Relaxed surfaces of ZrGaCoNiAl4 (I4mm)

Miller indices refer to the conventional cell with roughly a = 4.0 Å, c = 14.6 Å. A slab's termination, or an adsorbate's site, needn't be the most stable one. Unless it was free, the lattice is the bulk crystal's, which may come from another functional.

A (001) slab (16 Al, 4 Co, 4 Ga, 4 Ni and 4 Zr atoms, net moment 1.1 μB), relaxed in r2SCAN with the first 16 atoms held:
32
Lattice="5.6055 0 0 0 5.605 0 0 0 27.5233" pbc="T T F"
Ga 0 0 6.287
Ga 2.803 2.803 6.287
Zr 2.803 0 6.374
Zr 0 2.803 6.374
Al 1.401 1.401 8.477
Al 4.204 1.401 8.477
Al 1.401 4.204 8.477
Al 4.204 4.204 8.477
Co 2.803 0 9.806
Co 0 2.803 9.806
Ni 0 0 10.076
Ni 2.803 2.803 10.076
Al 1.401 1.401 11.427
Al 4.204 1.401 11.427
Al 1.401 4.204 11.427
Al 4.204 4.204 11.427
Ga 2.803 0 13.565
Ga 0 2.803 13.567
Zr 0 0 13.655
Zr 2.803 2.803 13.674
Al 1.389 1.39 15.813
Al 4.216 1.39 15.813
Al 1.389 4.215 15.813
Al 4.216 4.215 15.813
Co 2.803 2.803 17.168
Co 0 0 17.307
Ni 2.803 0 17.394
Ni 0 2.803 17.392
Al 1.43 1.431 18.716
Al 4.175 1.431 18.716
Al 1.43 4.174 18.716
Al 4.175 4.174 18.716

A (001) slab (16 Al, 4 Co, 4 Ga, 4 Ni and 4 Zr atoms, net moment 0.6 μB), relaxed in r2SCAN with the first 16 atoms held:
32
Lattice="5.6055 0 0 0 5.605 0 0 0 27.5233" pbc="T T F"
Al 1.401 1.401 6.315
Al 4.204 1.401 6.315
Al 1.401 4.204 6.315
Al 4.204 4.204 6.315
Ni 2.803 0 7.637
Ni 0 2.803 7.637
Co 0 0 7.803
Co 2.803 2.803 7.803
Al 1.401 1.401 9.222
Al 4.204 1.401 9.222
Al 1.401 4.204 9.222
Al 4.204 4.204 9.222
Zr 0 0 11.378
Ga 2.803 0 11.427
Ga 0 2.803 11.427
Zr 2.803 2.803 11.378
Al 1.401 1.401 13.607
Al 4.204 1.401 13.607
Al 1.401 4.204 13.607
Al 4.204 4.204 13.607
Ni 0 0 14.943
Ni 2.803 2.803 14.943
Co 2.803 0 15.244
Co 0 2.803 15.244
Al 1.401 1.401 16.559
Al 4.204 1.401 16.559
Al 1.401 4.204 16.559
Al 4.204 4.204 16.559
Zr 2.803 0 18.661
Zr 0 2.803 18.661
Ga 0 0 18.751
Ga 2.803 2.803 18.751

A (001) slab with H added as an adsorbate (32 Al, 8 Co, 8 Ga, 1 H, 8 Ni and 8 Zr atoms, net moment 0.6 μB), relaxed in r2SCAN with the first 32 atoms held:
65
Lattice="5.6055 5.605 0 -5.6055 5.605 0 0 0 27.5233" pbc="T T F"
Ga 0 0 6.287
Ga -2.803 2.803 6.287
Ga 2.803 2.803 6.287
Ga 0 5.605 6.287
Zr 0 2.803 6.374
Zr -2.803 5.605 6.374
Zr 2.803 5.605 6.374
Zr 0 8.408 6.374
Al -1.401 1.401 8.477
Al 1.401 1.401 8.477
Al -4.204 4.204 8.477
Al -1.401 4.204 8.477
Al 1.401 4.204 8.477
Al 4.204 4.204 8.477
Al -1.401 7.006 8.477
Al 1.401 7.006 8.477
Co 0 2.803 9.806
Co -2.803 5.605 9.806
Co 2.803 5.605 9.806
Co 0 8.408 9.806
Ni 0 0 10.076
Ni -2.803 2.803 10.076
Ni 2.803 2.803 10.076
Ni 0 5.605 10.076
Al -1.401 1.401 11.427
Al 1.401 1.401 11.427
Al -4.204 4.204 11.427
Al -1.401 4.204 11.427
Al 1.401 4.204 11.427
Al 4.204 4.204 11.427
Al -1.401 7.006 11.427
Al 1.401 7.006 11.427
Ga 0.001 2.803 13.565
Ga -2.803 5.605 13.564
Ga 2.807 5.604 13.56
Ga -0.001 8.411 13.562
Zr 0 0 13.661
Zr 2.805 2.804 13.667
Zr 0.003 5.607 13.657
Zr 2.8 8.404 13.664
Al 1.399 1.398 15.834
Al -1.401 4.205 15.778
Al 1.419 4.211 15.806
Al 4.212 4.212 15.838
Al -1.394 7.024 15.806
Al 1.395 7 15.813
Al 4.205 6.978 15.81
Al 1.373 9.81 15.81
Co -2.797 2.808 17.159
Co -0.018 5.587 17.199
Co 2.821 2.821 17.258
Co 5.597 5.598 17.328
Ni -0.007 2.806 17.363
Ni -2.8 5.598 17.364
Ni 2.819 5.587 17.436
Ni -0.018 8.423 17.433
Al -1.43 1.45 18.682
Al 1.425 1.425 18.689
Al -4.158 4.175 18.681
Al -1.418 4.187 18.701
Al 1.371 4.207 18.677
Al -1.397 6.977 18.675
Al 1.399 7.006 18.679
Al 4.203 4.203 18.905
H 4.181 4.181 20.508

A (001) slab with N added as an adsorbate (32 Al, 8 Co, 8 Ga, 1 N, 8 Ni and 8 Zr atoms, net moment 0.1 μB), relaxed in r2SCAN with the first 32 atoms held:
65
Lattice="5.6055 5.605 0 -5.6055 5.605 0 0 0 27.5233" pbc="T T F"
Ga 0 0 6.287
Ga -2.803 2.803 6.287
Ga 2.803 2.803 6.287
Ga 0 5.605 6.287
Zr 0 2.803 6.374
Zr -2.803 5.605 6.374
Zr 2.803 5.605 6.374
Zr 0 8.408 6.374
Al -1.401 1.401 8.477
Al 1.401 1.401 8.477
Al -4.204 4.204 8.477
Al -1.401 4.204 8.477
Al 1.401 4.204 8.477
Al 4.204 4.204 8.477
Al -1.401 7.006 8.477
Al 1.401 7.006 8.477
Co 0 2.803 9.806
Co -2.803 5.605 9.806
Co 2.803 5.605 9.806
Co 0 8.408 9.806
Ni 0 0 10.076
Ni -2.803 2.803 10.076
Ni 2.803 2.803 10.076
Ni 0 5.605 10.076
Al -1.401 1.401 11.427
Al 1.401 1.401 11.427
Al -4.204 4.204 11.427
Al -1.401 4.204 11.427
Al 1.401 4.204 11.427
Al 4.204 4.204 11.427
Al -1.401 7.006 11.427
Al 1.401 7.006 11.427
Ga -0.001 2.803 13.56
Ga -2.803 5.605 13.561
Ga 2.803 5.605 13.561
Ga 0.002 8.408 13.56
Zr 0 0 13.662
Zr -2.803 2.803 13.654
Zr 2.803 2.802 13.683
Zr 0 5.605 13.662
Al -1.402 1.402 15.817
Al 1.374 1.374 15.804
Al -4.204 4.202 15.817
Al -1.402 4.202 15.817
Al 1.375 4.231 15.804
Al 4.231 4.231 15.804
Al -1.375 6.979 15.804
Al 1.402 7.008 15.817
Co 2.803 2.802 17.066
Co -2.803 2.802 17.215
Co 0 0 17.298
Co 0 5.605 17.296
Ni -0.017 2.802 17.413
Ni -2.803 5.587 17.414
Ni 2.803 5.622 17.414
Ni 0.017 8.407 17.413
Al -1.405 1.405 18.729
Al 1.456 1.456 18.718
Al 1.456 4.148 18.718
Al 4.149 4.148 18.718
Al -4.2 4.199 18.729
Al -1.405 4.2 18.729
Al 1.405 7.01 18.729
Al -1.456 7.061 18.718
N 2.802 2.802 19.289

A (001) slab with N added as an adsorbate (32 Al, 8 Co, 8 Ga, 1 N, 8 Ni and 8 Zr atoms, net moment 1.3 μB), relaxed in r2SCAN with the first 32 atoms held:
65
Lattice="5.6055 5.605 0 -5.6055 5.605 0 0 0 27.5233" pbc="T T F"
Ga 0 0 6.287
Ga -2.803 2.803 6.287
Ga 2.803 2.803 6.287
Ga 0 5.605 6.287
Zr 0 2.803 6.374
Zr -2.803 5.605 6.374
Zr 2.803 5.605 6.374
Zr 0 8.408 6.374
Al -1.401 1.401 8.477
Al 1.401 1.401 8.477
Al -4.204 4.204 8.477
Al -1.401 4.204 8.477
Al 1.401 4.204 8.477
Al 4.204 4.204 8.477
Al -1.401 7.006 8.477
Al 1.401 7.006 8.477
Co 0 2.803 9.806
Co -2.803 5.605 9.806
Co 2.803 5.605 9.806
Co 0 8.408 9.806
Ni 0 0 10.076
Ni -2.803 2.803 10.076
Ni 2.803 2.803 10.076
Ni 0 5.605 10.076
Al -1.401 1.401 11.427
Al 1.401 1.401 11.427
Al -4.204 4.204 11.427
Al -1.401 4.204 11.427
Al 1.401 4.204 11.427
Al 4.204 4.204 11.427
Al -1.401 7.006 11.427
Al 1.401 7.006 11.427
Ga 0 2.803 13.571
Ga -2.803 5.605 13.563
Ga 2.803 5.605 13.563
Ga 0 8.408 13.6
Zr 0 5.615 13.657
Zr -2.797 8.408 13.664
Zr 2.797 8.408 13.664
Zr 0 11.2 13.657
Al -4.196 4.212 15.832
Al -1.41 4.23 15.803
Al 1.41 4.23 15.803
Al 4.196 4.212 15.832
Al -4.196 6.98 15.803
Al -1.41 6.998 15.832
Al 1.41 6.998 15.832
Al 4.196 6.98 15.803
Co -2.783 2.803 17.23
Ni 0 2.803 17.163
Co 2.783 2.803 17.23
Co 0 5.621 17.295
Co 0 11.194 17.295
Ni 0 8.408 17.399
Ni -2.803 5.605 17.469
Ni 2.803 5.605 17.469
Al -1.327 1.474 18.702
Al 1.327 1.474 18.702
Al -1.327 4.131 18.702
Al 1.327 4.131 18.702
Al -4.175 4.175 18.727
Al 4.175 4.175 18.727
Al -1.43 7.035 18.727
Al 1.43 7.035 18.727
N 0 2.803 19.403
